Relaxed surfaces of YVO3 (Pnma)

Miller indices refer to the conventional cell with roughly a = 5.6 Å, b = 7.5 Å, c = 5.3 Å. A slab's termination, or an adsorbate's site, needn't be the most stable one. Unless it was free, the lattice is the bulk crystal's, which may come from another functional.

A (100) slab with CO added as an adsorbate (1 C, 49 O, 16 V and 16 Y atoms, net moment 32 μB), relaxed in r2SCAN+U with the first 24 atoms held:
82
Lattice="5.2728 7.5335 0 -5.2728 7.5335 0 0 0 25.9722" pbc="T T F"
O 1.77 3.93 6.618
O -3.504 7.371 6.617
O 1.77 7.37 6.617
O 1.769 11.462 6.617
O -0.548 5.65 7.157
O -0.545 13.182 7.157
Y -2.729 9.417 7.27
Y 2.545 9.416 7.269
V 0.123 3.883 7.509
V -5.149 7.419 7.508
V 0.124 7.418 7.509
V 0.124 11.413 7.508
O 0.433 1.884 7.679
O 0.436 9.415 7.68
Y -2.649 5.65 7.79
Y 2.627 5.65 7.79
O -1.584 3.35 8.57
O -1.585 7.95 8.571
O 3.688 7.949 8.57
O -1.584 10.883 8.571
O 0.97 4.192 9.278
O -4.303 7.107 9.277
O 0.97 7.106 9.278
O 0.97 11.726 9.277
Y -0.185 1.883 9.893
Y -0.186 9.416 9.893
O -2.062 5.65 10.035
O 3.211 5.65 10.034
V 2.605 3.786 10.301
V -2.669 7.514 10.3
V 2.605 7.513 10.301
V 2.605 11.318 10.299
O -3.273 9.417 10.502
O 2 9.416 10.499
Y 0.057 5.649 10.762
Y 0.056 13.182 10.761
O -1.082 3.339 11.402
O -1.085 7.961 11.406
O 4.189 7.961 11.402
O -1.083 10.872 11.403
O 1.557 4.196 12.071
O -3.721 7.106 12.065
O 1.551 7.105 12.07
O 1.552 11.722 12.066
Y -2.58 9.417 12.71
Y 2.688 9.415 12.707
O -0.636 5.648 12.965
O -0.635 13.183 12.967
V -0.031 3.748 13.168
V -0.034 7.549 13.173
V 5.24 7.552 13.168
V -0.032 11.282 13.171
O 0.574 1.883 13.431
O 0.569 9.416 13.438
Y -2.821 5.649 13.571
Y 2.456 5.653 13.588
O -1.663 3.332 14.193
O 3.6 7.949 14.185
O -1.671 7.952 14.2
O -1.669 10.878 14.195
O 1.054 4.176 14.902
O -4.216 7.12 14.897
O 1.047 7.121 14.899
O 1.054 11.719 14.9
Y 0 1.9 15.673
Y -0.009 9.417 15.679
O -2.169 5.647 15.752
O 3.062 5.655 15.818
V -2.511 3.656 15.961
V -2.518 7.643 15.971
V 2.766 7.656 15.964
V -2.498 11.199 15.971
Y -0.078 5.648 16.201
Y -0.063 13.195 16.22
O -3.166 9.411 16.311
O 2.086 9.423 16.314
O 4.402 7.732 16.846
O -0.868 3.607 16.858
O -0.884 7.696 16.858
O -0.865 11.134 16.854
C -3.885 6.309 18.365
O -3.41 6.654 19.328

A (100) slab with CO added as an adsorbate (1 C, 49 O, 16 V and 16 Y atoms, net moment 32 μB), relaxed in r2SCAN+U with the first 24 atoms held:
82
Lattice="5.2728 7.5335 0 -5.2728 7.5335 0 0 0 25.9722" pbc="T T F"
O 1.77 3.93 6.618
O -3.504 7.371 6.617
O 1.77 7.37 6.617
O 1.769 11.462 6.617
O -0.548 5.65 7.157
O -0.545 13.182 7.157
Y -2.729 9.417 7.27
Y 2.545 9.416 7.269
V 0.123 3.883 7.509
V -5.149 7.419 7.508
V 0.124 7.418 7.509
V 0.124 11.413 7.508
O 0.433 1.884 7.679
O 0.436 9.415 7.68
Y -2.649 5.65 7.79
Y 2.627 5.65 7.79
O -1.584 3.35 8.57
O -1.585 7.95 8.571
O 3.688 7.949 8.57
O -1.584 10.883 8.571
O 0.97 4.192 9.278
O -4.303 7.107 9.277
O 0.97 7.106 9.278
O 0.97 11.726 9.277
Y -0.185 1.883 9.892
Y -0.185 9.416 9.893
O -2.062 5.65 10.035
O 3.212 5.65 10.035
V 2.606 3.786 10.302
V -2.669 7.514 10.3
V 2.605 7.514 10.301
V 2.605 11.319 10.299
O -3.272 9.417 10.502
O 2.001 9.416 10.5
Y 0.058 5.649 10.761
Y 0.056 13.183 10.761
O -1.082 3.339 11.402
O -1.084 7.961 11.405
O 4.189 7.961 11.403
O -1.083 10.871 11.405
O 1.557 4.197 12.071
O -3.72 7.107 12.065
O 1.553 7.106 12.072
O 1.553 11.724 12.067
Y -2.578 9.417 12.71
Y 2.689 9.414 12.708
O -0.636 5.649 12.965
O -0.637 13.183 12.967
V -0.031 3.748 13.166
V -0.034 7.55 13.172
V 5.24 7.552 13.169
V -0.032 11.283 13.172
O 0.576 1.883 13.43
O 0.57 9.416 13.438
Y -2.821 5.651 13.572
Y 2.455 5.653 13.589
O -1.663 3.332 14.192
O -1.676 7.956 14.201
O 3.602 7.951 14.188
O -1.666 10.875 14.198
O 1.052 4.178 14.901
O -4.218 7.12 14.899
O 1.045 7.118 14.9
O 1.053 11.721 14.901
Y -0.001 1.903 15.669
Y -0.021 9.416 15.676
O -2.176 5.646 15.757
O 3.064 5.657 15.817
V -2.517 3.653 15.958
V -2.521 7.637 15.975
V 2.76 7.656 15.962
V -2.502 11.195 15.971
Y -0.083 5.647 16.202
Y -0.066 13.194 16.224
O -3.173 9.413 16.316
O 2.075 9.422 16.31
O 4.395 7.737 16.849
O -0.871 3.607 16.856
O -0.888 7.696 16.859
O -0.866 11.132 16.857
C -3.991 6.624 18.32
O -3.585 7.217 19.19

A (100) slab with CO added as an adsorbate (1 C, 49 O, 16 V and 16 Y atoms, net moment 32 μB), relaxed in r2SCAN+U with the first 24 atoms held:
82
Lattice="5.2728 7.5335 0 -5.2728 7.5335 0 0 0 25.9722" pbc="T T F"
O 1.77 3.93 6.618
O -3.504 7.371 6.617
O 1.77 7.37 6.617
O 1.769 11.462 6.617
O -0.548 5.65 7.157
O -0.545 13.182 7.157
Y -2.729 9.417 7.27
Y 2.545 9.416 7.269
V 0.123 3.883 7.509
V -5.149 7.419 7.508
V 0.124 7.418 7.509
V 0.124 11.413 7.508
O 0.433 1.884 7.679
O 0.436 9.415 7.68
Y -2.649 5.65 7.79
Y 2.627 5.65 7.79
O -1.584 3.35 8.57
O -1.585 7.95 8.571
O 3.688 7.949 8.57
O -1.584 10.883 8.571
O 0.97 4.192 9.278
O -4.303 7.107 9.277
O 0.97 7.106 9.278
O 0.97 11.726 9.277
Y -0.184 1.883 9.893
Y -0.187 9.416 9.894
O 3.211 5.649 10.035
O -2.062 5.651 10.035
V 2.604 3.783 10.304
V -2.669 7.516 10.301
V 2.605 7.513 10.299
V 2.606 11.318 10.298
O -3.273 9.416 10.507
O 2.001 9.415 10.496
Y 0.058 5.652 10.761
Y 0.056 13.182 10.759
O -1.084 3.338 11.4
O -1.089 7.962 11.41
O 4.191 7.959 11.402
O -1.083 10.872 11.404
O 1.551 4.201 12.064
O -3.715 7.11 12.069
O 1.549 7.113 12.068
O 1.553 11.723 12.062
Y -2.57 9.406 12.724
Y 2.683 9.409 12.705
O -0.637 5.652 12.966
O -0.632 13.187 12.964
V -0.032 3.744 13.162
V -0.042 7.55 13.177
V 5.243 7.552 13.166
V -0.03 11.283 13.17
O 0.577 1.88 13.427
O 0.568 9.417 13.437
Y -2.82 5.645 13.564
Y 2.455 5.656 13.573
O -1.666 3.329 14.183
O 3.606 7.954 14.186
O -1.668 10.891 14.184
O -1.648 7.981 14.253
O 1.054 4.172 14.889
O -4.209 7.112 14.905
O 1.052 7.107 14.893
O 1.05 11.733 14.896
Y -0.004 1.89 15.668
O -2.163 5.629 15.73
Y -0.063 9.388 15.673
O 3.062 5.655 15.797
V -2.528 3.637 15.947
V -2.511 11.193 15.948
V 2.749 7.659 15.955
V -2.581 7.569 16.053
Y -0.079 5.632 16.19
Y -0.096 13.189 16.211
O -3.162 9.414 16.276
O 2.055 9.416 16.3
O -0.878 3.592 16.842
O 4.391 7.716 16.843
O -0.873 11.135 16.846
O -0.872 7.663 16.859
C -3.313 7.194 17.963
O -3.482 7.096 19.083

A (100) slab with H2O added as an adsorbate (2 H, 49 O, 16 V and 16 Y atoms, net moment 32 μB), relaxed in r2SCAN+U with the first 24 atoms held:
83
Lattice="5.2728 7.5335 0 -5.2728 7.5335 0 0 0 25.9722" pbc="T T F"
O 1.77 3.93 6.618
O -3.504 7.371 6.617
O 1.77 7.37 6.617
O 1.769 11.462 6.617
O -0.548 5.65 7.157
O -0.545 13.182 7.157
Y -2.729 9.417 7.27
Y 2.545 9.416 7.269
V 0.123 3.883 7.509
V -5.149 7.419 7.508
V 0.124 7.418 7.509
V 0.124 11.413 7.508
O 0.433 1.884 7.679
O 0.436 9.415 7.68
Y -2.649 5.65 7.79
Y 2.627 5.65 7.79
O -1.584 3.35 8.57
O -1.585 7.95 8.571
O 3.688 7.949 8.57
O -1.584 10.883 8.571
O 0.97 4.192 9.278
O -4.303 7.107 9.277
O 0.97 7.106 9.278
O 0.97 11.726 9.277
Y -0.18 1.88 9.895
Y -0.191 9.42 9.893
O 3.212 5.648 10.034
O -2.065 5.651 10.034
V 2.604 3.784 10.304
V -2.671 7.518 10.3
V 2.607 7.511 10.303
V 2.606 11.318 10.297
O -3.27 9.419 10.507
O 1.996 9.414 10.496
Y 0.058 5.657 10.752
Y 0.055 13.176 10.761
O -1.087 3.334 11.395
O -1.088 7.966 11.405
O 4.187 7.962 11.405
O -1.083 10.875 11.415
O 1.549 4.203 12.063
O -3.727 7.111 12.061
O 1.565 7.108 12.086
O 1.554 11.71 12.071
Y -2.554 9.417 12.727
Y 2.665 9.411 12.698
O -0.648 5.648 12.929
O -0.636 13.191 12.96
V -0.05 3.753 13.146
V -0.052 7.545 13.174
V 5.241 7.55 13.168
V -0.025 11.289 13.198
O 0.585 1.887 13.396
O 0.56 9.417 13.467
Y 2.461 5.604 13.587
Y -2.824 5.659 13.553
O -1.656 3.292 14.181
O -1.653 7.988 14.24
O 3.619 7.96 14.22
O -1.68 10.933 14.207
O 1.048 4.145 14.916
O -4.265 7.141 14.926
O 1.036 7.058 14.862
O 1.058 11.765 14.914
Y 0.09 1.97 15.612
O -2.082 5.598 15.636
Y -0.142 9.354 15.715
V 2.632 7.667 15.837
V -2.526 3.647 15.944
O 3.058 5.718 15.92
V -2.485 11.23 16.007
V -2.582 7.506 16.088
Y -0.076 5.608 16.26
O -3.105 9.435 16.314
O 2.012 9.406 16.279
Y 0.013 13.19 16.327
O -0.884 3.559 16.869
O -0.827 7.611 16.899
O -0.853 11.138 16.884
O 4.34 7.898 16.97
O -3.672 6.533 17.613
H 4.199 8.258 17.848
H -3.572 6.895 18.493

A (100) slab with H2O added as an adsorbate (2 H, 49 O, 16 V and 16 Y atoms, net moment 32 μB), relaxed in r2SCAN+U with the first 24 atoms held:
83
Lattice="5.2728 7.5335 0 -5.2728 7.5335 0 0 0 25.9722" pbc="T T F"
O 1.77 3.93 6.618
O -3.504 7.371 6.617
O 1.77 7.37 6.617
O 1.769 11.462 6.617
O -0.548 5.65 7.157
O -0.545 13.182 7.157
Y -2.729 9.417 7.27
Y 2.545 9.416 7.269
V 0.123 3.883 7.509
V -5.149 7.419 7.508
V 0.124 7.418 7.509
V 0.124 11.413 7.508
O 0.433 1.884 7.679
O 0.436 9.415 7.68
Y -2.649 5.65 7.79
Y 2.627 5.65 7.79
O -1.584 3.35 8.57
O -1.585 7.95 8.571
O 3.688 7.949 8.57
O -1.584 10.883 8.571
O 0.97 4.192 9.278
O -4.303 7.107 9.277
O 0.97 7.106 9.278
O 0.97 11.726 9.277
Y -0.182 1.885 9.895
Y -0.189 9.413 9.893
O 3.208 5.648 10.035
O -2.062 5.651 10.034
V 2.602 3.781 10.3
V -2.668 7.515 10.304
V 2.605 7.516 10.299
V 2.606 11.321 10.303
O -3.27 9.414 10.505
O 1.996 9.419 10.497
Y 0.055 5.653 10.759
Y 0.059 13.177 10.752
O -1.088 3.338 11.404
O -1.084 7.962 11.412
O 4.187 7.963 11.394
O -1.086 10.869 11.406
O 1.546 4.183 12.062
O -3.72 7.096 12.067
O 1.552 7.12 12.068
O 1.564 11.724 12.087
Y -2.563 9.419 12.725
Y 2.669 9.429 12.705
O -0.649 13.183 12.933
O -0.634 5.646 12.952
V 5.227 7.542 13.146
V -0.039 3.75 13.172
V -0.027 7.548 13.19
V -0.053 11.288 13.173
O 0.579 1.878 13.397
Y 2.444 5.637 13.547
O 0.559 9.418 13.462
Y -2.797 5.683 13.588
O -1.657 3.346 14.218
O -1.682 7.913 14.204
O 3.617 8.007 14.181
O -1.655 10.846 14.24
O 1.002 4.164 14.924
O -4.232 7.14 14.915
O 1.05 7.072 14.907
O 1.031 11.75 14.887
Y 0.069 1.796 15.607
O 3.173 5.701 15.635
Y -0.17 9.475 15.705
O -2.195 5.588 15.872
V 2.733 7.65 15.933
V 2.595 11.157 15.865
V -2.498 7.604 15.999
V -2.6 11.323 16.085
Y 0.003 5.65 16.316
O -3.128 9.4 16.309
O 1.988 9.419 16.274
Y -0.099 13.229 16.264
O -0.871 7.697 16.883
O 4.375 7.743 16.867
O -0.846 11.223 16.901
O -0.966 3.413 16.96
O 1.578 4.756 17.611
H -1.072 3.102 17.864
H 1.731 4.429 18.497

A (100) slab (48 O, 16 V and 16 Y atoms, net moment 32 μB), relaxed in r2SCAN+U with the first 24 atoms held:
80
Lattice="5.2728 7.5335 0 -5.2728 7.5335 0 0 0 25.9722" pbc="T T F"
O 1.77 3.93 6.618
O -3.504 7.371 6.617
O 1.77 7.37 6.617
O 1.769 11.462 6.617
O -0.548 5.65 7.157
O -0.545 13.182 7.157
Y -2.729 9.417 7.27
Y 2.545 9.416 7.269
V 0.123 3.883 7.509
V -5.149 7.419 7.508
V 0.124 7.418 7.509
V 0.124 11.413 7.508
O 0.433 1.884 7.679
O 0.436 9.415 7.68
Y -2.649 5.65 7.79
Y 2.627 5.65 7.79
O -1.584 3.35 8.57
O -1.585 7.95 8.571
O 3.688 7.949 8.57
O -1.584 10.883 8.571
O 0.97 4.192 9.278
O -4.303 7.107 9.277
O 0.97 7.106 9.278
O 0.97 11.726 9.277
Y -0.185 1.883 9.892
Y -0.185 9.416 9.893
O -2.062 5.65 10.035
O 3.212 5.649 10.035
V 2.605 3.785 10.3
V -2.668 7.514 10.3
V 2.605 7.513 10.3
V 2.605 11.319 10.3
O -3.273 9.416 10.501
O 2 9.416 10.5
Y 0.057 5.649 10.763
Y 0.057 13.183 10.762
O -1.083 3.339 11.403
O -1.083 7.96 11.403
O 4.19 7.961 11.402
O -1.082 10.872 11.403
O 1.554 4.193 12.067
O -3.719 7.105 12.067
O 1.553 7.105 12.068
O 1.554 11.727 12.068
Y -2.58 9.416 12.707
Y 2.693 9.416 12.707
O -0.635 5.649 12.972
O -0.635 13.183 12.97
V -0.031 3.747 13.17
V -0.031 7.552 13.17
V 5.242 7.552 13.17
V -0.031 11.28 13.17
O 0.576 1.882 13.436
O 0.575 9.416 13.436
Y -2.822 5.649 13.578
Y 2.451 5.649 13.578
O -1.666 3.338 14.194
O -1.667 7.959 14.193
O 3.606 7.957 14.192
O -1.666 10.874 14.193
O 1.053 4.183 14.9
O -4.22 7.114 14.898
O 1.052 7.117 14.9
O 1.054 11.714 14.901
Y -0.012 1.884 15.68
Y -0.01 9.416 15.679
O -2.204 5.649 15.793
O 3.069 5.65 15.793
V -2.514 3.651 15.962
V -2.514 7.648 15.962
V 2.76 7.646 15.962
V -2.513 11.185 15.962
Y -0.093 5.65 16.201
Y -0.091 13.183 16.2
O -3.185 9.417 16.314
O 2.091 9.415 16.315
O -0.867 3.603 16.853
O -0.869 7.696 16.853
O 4.408 7.695 16.852
O -0.867 11.137 16.852
